Relaxed structures from a DFT study of Ca on Ga's site at the coherent twin boundary on (111) in GaSb (F-43m)

They can include metastable forms and reference structures, such as a clean host or a free molecule. Learned potentials proposed many of the starting structures, and made any amorphous part.

A guest at one site (CaGa119Sb120, charge -1), relaxed in r2SCAN:
240
Lattice="13.009 -7.5107 0 0 15.0215 0 0 0 35.4334" pbc="T T T"
Sb 6.506 -3.756 2.635
Sb 10.843 -3.756 2.638
Sb 0.001 0 2.64
Sb 4.336 0 2.638
Sb 8.674 0 2.614
Sb 2.168 3.755 2.638
Sb 6.505 3.755 2.635
Sb 10.842 3.757 2.638
Sb 0.001 7.512 2.635
Sb 4.337 7.511 2.614
Sb 8.675 7.51 2.638
Sb 2.169 11.268 2.638
Ga 8.674 -5.007 3.523
Ga 2.168 -1.251 3.531
Ga 6.512 -1.248 3.509
Ga 10.836 -1.247 3.509
Ga 0.001 2.503 3.531
Ga 4.338 2.504 3.523
Ga 8.674 2.497 3.509
Ga 2.176 6.263 3.509
Ga 6.499 6.263 3.509
Ga 10.843 6.26 3.531
Ga 0.001 10.015 3.523
Ga 4.338 10.008 3.509
Sb 8.675 -5.008 6.172
Sb 2.173 -1.254 6.179
Sb 6.518 -1.249 6.154
Sb 10.831 -1.241 6.153
Sb 0 2.509 6.179
Sb 4.334 2.503 6.172
Sb 8.668 2.49 6.153
Sb 2.178 6.27 6.153
Sb 6.49 6.262 6.153
Sb 10.836 6.257 6.179
Sb 0 10.017 6.172
Sb 4.341 10.001 6.154
Ga 4.361 -2.517 7.02
Ga 0 5.036 7.02
Ga 8.648 4.993 7.02
Ga 10.84 -6.258 7.074
Ga 8.678 -2.504 7.062
Ga 6.501 1.249 7.062
Ga 2.17 1.253 7.075
Ga 10.84 1.257 7.062
Ga 4.332 5.006 7.062
Ga 2.17 8.768 7.062
Ga 6.509 8.76 7.062
Ga 0.001 12.517 7.075
Sb 10.845 -6.263 9.741
Sb 4.374 -2.527 9.671
Sb 8.68 -2.505 9.732
Sb 13.007 -2.458 9.671
Sb 2.16 1.248 9.741
Sb 6.497 1.244 9.732
Sb 10.836 1.26 9.732
Sb 4.326 5.006 9.732
Sb 8.632 4.984 9.671
Sb 13.007 5.014 9.741
Sb 2.17 8.771 9.732
Sb 6.509 8.755 9.732
Ga 13.007 -4.939 10.576
Ga 6.508 -1.26 10.62
Ga 10.842 -1.243 10.621
Ga 4.328 2.5 10.627
Ga 8.66 2.501 10.62
Ga 13.007 2.51 10.627
Ga 10.779 6.224 10.576
Ga 2.162 6.268 10.62
Ga 6.496 6.25 10.62
Ga 4.344 10.012 10.621
Ga 8.676 10.01 10.627
Ga 2.226 13.734 10.576
Sb 13.007 -4.763 13.176
Sb 2.376 -1.373 13.177
Sb 10.631 6.138 13.177
Sb 8.688 -5.017 13.28
Sb 6.557 -1.27 13.275
Sb 10.828 -1.196 13.275
Sb 4.318 2.494 13.28
Sb 8.629 2.467 13.275
Sb 6.45 6.241 13.275
Sb 2.178 6.314 13.275
Sb -0.001 10.034 13.28
Sb 4.377 9.977 13.275
Ga 10.834 -3.686 14.137
Ga 4.397 -0.031 14.137
Ga 10.781 3.717 14.137
Ga 2.171 3.825 14.137
Ga 8.609 7.479 14.137
Ga 2.224 11.227 14.137
Ga 6.521 -3.766 14.155
Ca -0.001 0.002 14.213
Ga 8.671 0.001 14.163
Ga 13.007 0.021 14.155
Ga 6.484 3.745 14.155
Ga 4.335 7.511 14.163
Sb 6.506 -3.758 16.815
Sb 10.844 -3.764 16.809
Sb 4.326 0 16.809
Sb 8.671 -0.001 16.823
Sb 13.007 0.004 16.815
Sb 2.163 3.747 16.809
Sb 6.5 3.753 16.815
Sb 10.844 3.762 16.809
Sb 4.335 7.51 16.823
Sb 8.68 7.511 16.809
Sb 2.162 11.273 16.809
Sb 13.007 7.51 17.147
Ga 8.68 -2.51 17.697
Ga 13.007 -2.505 17.694
Ga 6.493 1.246 17.697
Ga 10.839 1.262 17.697
Ga 4.325 5 17.697
Ga 8.672 5.007 17.694
Ga 2.166 8.772 17.697
Ga 6.512 8.756 17.697
Ga 4.334 12.518 17.694
Ga 2.189 1.264 17.788
Ga 13.007 4.979 17.788
Ga 10.816 8.775 17.788
Sb 4.334 -2.504 20.356
Sb 8.666 -2.505 20.361
Sb 13.008 -2.505 20.356
Sb 10.842 1.247 20.361
Sb 2.208 1.275 20.427
Sb 6.505 1.256 20.361
Sb 4.34 5.005 20.361
Sb 8.672 5.007 20.356
Sb 13.008 4.959 20.427
Sb 2.163 8.758 20.361
Sb 6.501 8.766 20.361
Sb 10.798 8.786 20.427
Ga 13.007 -5.007 21.248
Ga 10.837 -1.257 21.24
Ga 6.5 -1.249 21.24
Ga 8.675 2.502 21.24
Ga 2.169 6.254 21.24
Ga 6.505 6.262 21.24
Ga 10.838 6.257 21.248
Ga 4.33 10.013 21.24
Ga 2.167 13.768 21.248
Ga 4.363 2.519 21.292
Ga 13.007 2.468 21.292
Ga 8.641 10.03 21.292
Sb 8.655 -4.998 23.934
Sb 2.171 -1.254 23.905
Sb 6.503 -1.251 23.898
Sb 10.84 -1.254 23.898
Sb 0 2.507 23.905
Sb 4.353 2.513 23.934
Sb 8.674 2.504 23.898
Sb 2.168 6.257 23.898
Sb 6.505 6.26 23.898
Sb 10.837 6.257 23.905
Sb -0.001 9.994 23.934
Sb 4.334 10.014 23.898
Ga 10.838 -3.754 24.792
Ga 6.489 -3.748 24.806
Ga -0.001 -0.001 24.785
Ga 4.338 -0.001 24.793
Ga 8.672 -0.001 24.786
Ga 2.169 3.757 24.792
Ga 6.518 3.763 24.805
Ga 10.839 3.752 24.793
Ga -0.001 7.493 24.806
Ga 4.335 7.51 24.786
Ga 8.669 7.51 24.793
Ga 2.168 11.263 24.792
Sb 6.499 -3.752 27.474
Sb 10.842 -3.754 27.464
Sb 0.001 0 27.459
Sb 4.338 -0.001 27.465
Sb 8.674 0 27.461
Sb 2.169 3.756 27.465
Sb 6.512 3.759 27.474
Sb 10.841 3.755 27.465
Sb 0.001 7.503 27.474
Sb 4.337 7.511 27.461
Sb 8.673 7.51 27.465
Sb 2.17 11.266 27.464
Ga 8.673 -5.006 28.346
Ga 2.169 -1.251 28.349
Ga 0.002 2.503 28.349
Ga 4.339 2.505 28.346
Ga 10.843 6.26 28.349
Ga 0.002 10.013 28.346
Ga 10.839 -1.253 28.355
Ga 6.507 -1.248 28.355
Ga 8.677 2.502 28.355
Ga 2.173 6.258 28.355
Ga 6.506 6.263 28.355
Ga 4.335 10.013 28.355
Sb 8.675 -5.008 30.996
Sb 2.169 -1.252 31
Sb 6.506 -1.251 31.003
Sb 10.841 -1.252 31.003
Sb 0.001 2.503 31
Sb 4.337 2.503 30.996
Sb 8.675 2.502 31.003
Sb 2.171 6.259 31.003
Sb 6.505 6.26 31.003
Sb 10.843 6.259 31
Sb 0.001 10.015 30.996
Sb 4.337 10.013 31.003
Ga 10.843 -6.259 31.883
Ga 4.338 -2.503 31.883
Ga 8.674 -2.506 31.882
Ga 2.17 1.252 31.883
Ga 6.504 1.253 31.882
Ga 10.845 1.253 31.882
Ga 0.002 5.007 31.883
Ga 4.338 5.004 31.882
Ga 8.675 5.008 31.883
Ga 2.168 8.764 31.882
Ga 6.509 8.764 31.882
Ga 0.002 12.518 31.883
Sb 10.843 -6.259 34.535
Sb 4.338 -2.503 34.535
Sb 8.675 -2.507 34.532
Sb 2.169 1.251 34.535
Sb 6.503 1.253 34.532
Sb 10.845 1.254 34.532
Sb 0.002 5.007 34.535
Sb 4.337 5.004 34.532
Sb 8.674 5.007 34.535
Sb 2.167 8.765 34.532
Sb 6.509 8.764 34.532
Sb 0.001 12.519 34.535
Ga 6.507 -3.755 35.419
Ga 10.844 -3.756 35.421
Ga 0.002 0 35.422
Ga 4.337 0 35.421
Ga 8.675 0 35.402
Ga 2.169 3.755 35.421
Ga 6.506 3.756 35.419
Ga 10.843 3.757 35.421
Ga 0.002 7.511 35.419
Ga 4.338 7.511 35.402
Ga 8.676 7.511 35.421
Ga 2.17 11.268 35.421

A guest at one site (CaGa119Sb120, charge -1), relaxed in r2SCAN:
240
Lattice="13.009 -7.5107 0 0 15.0215 0 0 0 35.4334" pbc="T T T"
Ca -0.001 15.02 0.033
Sb 6.502 -3.753 2.637
Sb 10.846 -3.763 2.632
Sb 4.328 0 2.632
Sb 8.674 0 2.646
Sb 2.165 3.748 2.632
Sb 6.508 3.757 2.638
Sb 10.846 3.763 2.632
Sb 0.001 7.507 2.638
Sb 4.337 7.511 2.646
Sb 8.683 7.511 2.632
Sb 2.164 11.274 2.632
Sb 0.001 0 2.966
Ga 8.674 -5.007 3.517
Ga 10.843 -1.262 3.519
Ga 6.496 -1.247 3.519
Ga 4.337 2.504 3.517
Ga 8.683 2.51 3.519
Ga 2.169 6.249 3.519
Ga 6.516 6.264 3.519
Ga 0.001 10.015 3.517
Ga 4.329 10.021 3.519
Ga 2.192 -1.265 3.608
Ga 0.001 2.53 3.609
Ga 10.82 6.246 3.608
Sb 8.673 -5.007 6.178
Sb 2.21 -1.276 6.246
Sb 6.506 -1.257 6.181
Sb 10.845 -1.248 6.181
Sb 4.336 2.503 6.178
Sb 8.667 2.505 6.182
Sb 0 2.551 6.246
Sb 10.8 6.235 6.246
Sb 2.164 6.263 6.181
Sb 6.504 6.253 6.181
Sb 0 10.015 6.178
Sb 4.342 10.016 6.181
Ga 10.841 -6.258 7.072
Ga 4.366 -2.52 7.118
Ga 8.679 -2.502 7.065
Ga 6.504 1.247 7.065
Ga 2.169 1.252 7.073
Ga 10.838 1.256 7.065
Ga 0.001 5.041 7.118
Ga 4.332 5.009 7.065
Ga 8.645 4.991 7.118
Ga 2.173 8.767 7.065
Ga 6.507 8.758 7.065
Ga 0.001 12.518 7.073
Sb 10.838 -6.257 9.749
Sb 8.675 -2.503 9.743
Sb 6.502 1.249 9.743
Sb 2.17 1.253 9.749
Sb 10.838 1.255 9.743
Sb 4.332 5.007 9.743
Sb 2.169 8.765 9.743
Sb 6.505 8.76 9.743
Sb -0.001 12.515 9.749
Sb 4.351 -2.512 9.78
Sb -0.001 5.025 9.78
Sb 8.657 4.998 9.78
Ga 8.67 -5.007 10.633
Ga 13.008 -5.005 10.632
Ga 2.169 -1.253 10.632
Ga 6.514 -1.25 10.643
Ga 10.832 -1.243 10.643
Ga 4.336 2.504 10.633
Ga 8.668 2.492 10.643
Ga 13.008 2.502 10.633
Ga 2.174 6.267 10.643
Ga 6.492 6.261 10.643
Ga 10.837 6.257 10.632
Ga 4.339 10.003 10.643
Sb 8.671 -5.006 13.285
Sb 2.168 -1.251 13.285
Sb 6.509 -1.249 13.293
Sb 10.836 -1.249 13.293
Sb 0 2.504 13.285
Sb 4.337 2.505 13.285
Sb 8.672 2.499 13.293
Sb 2.173 6.262 13.293
Sb 6.5 6.262 13.293
Sb 10.841 6.26 13.285
Sb 0 10.013 13.285
Sb 4.336 10.009 13.293
Ga 6.503 -3.755 14.168
Ga 10.84 -3.755 14.166
Ga -0.001 0 14.168
Ga 4.335 0 14.166
Ga 8.672 0 14.183
Ga 2.168 3.755 14.166
Ga 6.504 3.756 14.168
Ga 10.84 3.755 14.166
Ga -0.001 7.51 14.168
Ga 4.336 7.511 14.183
Ga 8.672 7.511 14.166
Ga 2.167 11.266 14.166
Sb 6.503 -3.754 16.82
Sb 10.84 -3.756 16.82
Sb 0 0 16.822
Sb 4.336 0.001 16.82
Sb 8.672 0 16.832
Sb 2.168 3.755 16.82
Sb 6.505 3.756 16.82
Sb 10.841 3.756 16.82
Sb 0 7.51 16.82
Sb 4.336 7.511 16.832
Sb 8.673 7.511 16.82
Sb 2.167 11.267 16.82
Ga 10.84 -6.259 17.705
Ga 4.335 -2.503 17.704
Ga 8.671 -2.506 17.705
Ga 2.168 1.252 17.705
Ga 6.502 1.254 17.705
Ga 10.843 1.253 17.705
Ga -0.001 5.006 17.704
Ga 4.336 5.005 17.705
Ga 8.673 5.008 17.704
Ga 2.165 8.764 17.705
Ga 6.506 8.764 17.705
Ga -0.001 12.518 17.705
Sb 10.84 -6.258 20.357
Sb 4.335 -2.503 20.356
Sb 8.671 -2.506 20.355
Sb 2.168 1.252 20.357
Sb 6.503 1.255 20.355
Sb 10.843 1.252 20.355
Sb 0 5.006 20.356
Sb 4.338 5.005 20.355
Sb 8.674 5.008 20.356
Sb 2.165 8.763 20.355
Sb 6.506 8.765 20.355
Sb 0 12.517 20.357
Ga 8.672 -5.008 21.244
Ga 2.166 -1.251 21.241
Ga 10.838 -1.253 21.235
Ga 6.504 -1.249 21.235
Ga -0.001 2.502 21.241
Ga 4.335 2.503 21.244
Ga 8.674 2.502 21.235
Ga 2.17 6.258 21.235
Ga 6.504 6.262 21.235
Ga 10.841 6.26 21.241
Ga -0.001 10.015 21.244
Ga 4.333 10.013 21.235
Sb 8.67 -5.006 23.893
Sb 2.167 -1.251 23.89
Sb 10.836 -1.255 23.882
Sb 6.504 -1.246 23.882
Sb 0 2.502 23.89
Sb 4.339 2.505 23.893
Sb 8.677 2.501 23.882
Sb 2.173 6.256 23.882
Sb 6.505 6.264 23.882
Sb 10.842 6.26 23.89
Sb 0 10.012 23.893
Sb 4.332 10.012 23.882
Ga 10.841 -3.756 24.779
Ga 6.494 -3.75 24.763
Ga -0.001 0 24.788
Ga 4.336 -0.001 24.779
Ga 8.672 0 24.781
Ga 2.167 3.755 24.779
Ga 6.514 3.761 24.763
Ga 10.84 3.756 24.779
Ga -0.001 7.499 24.763
Ga 4.336 7.51 24.781
Ga 8.672 7.51 24.779
Ga 2.168 11.266 24.779
Sb 10.84 -3.759 27.445
Sb 6.482 -3.742 27.424
Sb 4.335 0.004 27.445
Sb 2.171 3.752 27.445
Sb 6.529 3.769 27.424
Sb 10.846 3.755 27.445
Sb 0.001 7.484 27.424
Sb 8.676 7.515 27.445
Sb 2.165 11.266 27.445
Sb 0.001 0 27.456
Sb 8.674 0 27.45
Sb 4.337 7.511 27.45
Ga 8.646 -4.99 28.297
Ga 2.171 -1.252 28.35
Ga 10.84 -1.259 28.339
Ga 6.501 -1.246 28.339
Ga 0.002 2.505 28.35
Ga 4.367 2.521 28.297
Ga 8.682 2.505 28.339
Ga 2.172 6.252 28.339
Ga 6.511 6.265 28.339
Ga 10.842 6.259 28.35
Ga 0.002 9.982 28.297
Ga 4.331 10.016 28.339
Sb 8.635 -4.986 30.929
Sb 4.375 2.525 30.929
Sb 0 9.97 30.929
Sb 10.84 -1.261 30.989
Sb 2.163 -1.249 30.996
Sb 6.499 -1.247 30.989
Sb 0.001 2.497 30.996
Sb 8.681 2.506 30.989
Sb 2.17 6.25 30.989
Sb 6.511 6.264 30.989
Sb 10.847 6.262 30.996
Sb 4.329 10.017 30.989
Ga 10.783 -6.225 31.826
Ga 2.228 1.285 31.826
Ga 0.001 12.45 31.826
Ga 4.331 -2.5 31.881
Ga 8.665 -2.502 31.873
Ga 10.845 1.243 31.873
Ga 6.512 1.259 31.873
Ga 0.001 5 31.881
Ga 4.347 5.009 31.873
Ga 8.68 5.011 31.881
Ga 2.166 8.754 31.873
Ga 6.499 8.769 31.873
Sb 10.631 -6.137 34.429
Sb 2.377 1.372 34.43
Sb 0.001 12.274 34.429
Sb 4.32 -2.494 34.537
Sb 8.631 -2.467 34.53
Sb 10.83 1.196 34.53
Sb 6.558 1.269 34.53
Sb 0.001 4.987 34.537
Sb 4.379 5.044 34.53
Sb 8.69 5.016 34.537
Sb 2.18 8.707 34.53
Sb 6.452 8.779 34.53
Ga 6.487 -3.745 35.41
Ga 10.784 -3.717 35.393
Ga 4.399 0.031 35.393
Ga 8.673 0 35.42
Ga 10.838 3.686 35.393
Ga 2.227 3.793 35.393
Ga 6.524 3.766 35.411
Ga 0.001 7.49 35.41
Ga 4.337 7.51 35.42
Ga 8.612 7.542 35.393
Ga 2.174 11.196 35.393
